Relaxed crystal structures

YCu2ScTe4 (P2/m), relaxed in r2SCAN+rVV10:
{"group": "P2/m", "cell": {"a": 6.823, "b": 4.247, "c": 7.403, "beta": 92.5}, "sites": [["Y", "1a", 0, 0, 0], ["Cu", "2m", 0.3754, 0, 0.3522], ["Sc", "1f", 0, 0.5, 0.5], ["Te", "2m", 0.245, 0, 0.6725], ["Te", "2n", 0.2621, 0.5, 0.1811]]}

CsCu2NbTe4 (Pna21), relaxed in r2SCAN+rVV10:
{"group": "Pna2_1", "cell": {"a": 8.206, "b": 20.646, "c": 5.987}, "sites": [["Cs", "4a", 0.2026, 0.0617, 0], ["Cu", "4a", 0.0391, 0.7528, 0.2455], ["Cu", "4a", 0.2049, 0.3526, 0.2534], ["Nb", "4a", 0.2039, 0.3532, 0.7534], ["Te", "4a", 0.0344, 0.8562, -0.0015], ["Te", "4a", 0.0553, 0.6505, -0.0026], ["Te", "4a", 0.1915, 0.4561, 0.0084], ["Te", "4a", 0.2107, 0.2487, 0.0112]]}

RbCu2TaTe4 (Ama2), relaxed in r2SCAN+rVV10:
{"group": "Ama2", "cell": {"a": 8.153, "b": 20.351, "c": 5.95}, "sites": [["Rb", "4b", 0.25, 0.186, 0], ["Cu", "4a", 0, 0, 0.2538], ["Cu", "4b", 0.25, 0.396, 0.2438], ["Ta", "4b", 0.25, 0.3957, 0.7435], ["Te", "4b", 0.25, 0.2907, 0.491], ["Te", "4b", 0.25, 0.5018, 0.4845], ["Te", "8c", 0.0123, 0.1052, 0.4985]]}

Cu2MgGeTe4 (I-42m), relaxed in r2SCAN+rVV10:
{"group": "I-42m", "cell": {"a": 6.142, "c": 11.887}, "sites": [["Cu", "4d", 0, 0.5, 0.25], ["Mg", "2a", 0, 0, 0], ["Ge", "2b", 0, 0, 0.5], ["Te", "8i", 0.2379, 0.2379, 0.3636]]}

Cu2CdSiTe4 (I-42m), relaxed in r2SCAN+rVV10:
{"group": "I-42m", "cell": {"a": 6.116, "c": 11.785}, "sites": [["Cu", "4d", 0, 0.5, 0.25], ["Cd", "2a", 0, 0, 0], ["Si", "2b", 0, 0, 0.5], ["Te", "8i", 0.2299, 0.2299, 0.3652]]}

Cu2MgSiTe4 (I-42m), relaxed in r2SCAN+rVV10:
{"group": "I-42m", "cell": {"a": 6.11, "c": 11.741}, "sites": [["Cu", "4d", 0, 0.5, 0.25], ["Mg", "2a", 0, 0, 0], ["Si", "2b", 0, 0, 0.5], ["Te", "8i", 0.232, 0.232, 0.3667]]}

Cu2BeSiTe4 (I-42m), relaxed in r2SCAN+rVV10:
{"group": "I-42m", "cell": {"a": 5.786, "c": 11.838}, "sites": [["Cu", "4d", 0, 0.5, 0.25], ["Be", "2a", 0, 0, 0], ["Si", "2b", 0, 0, 0.5], ["Te", "8i", 0.244, 0.244, 0.1245]]}
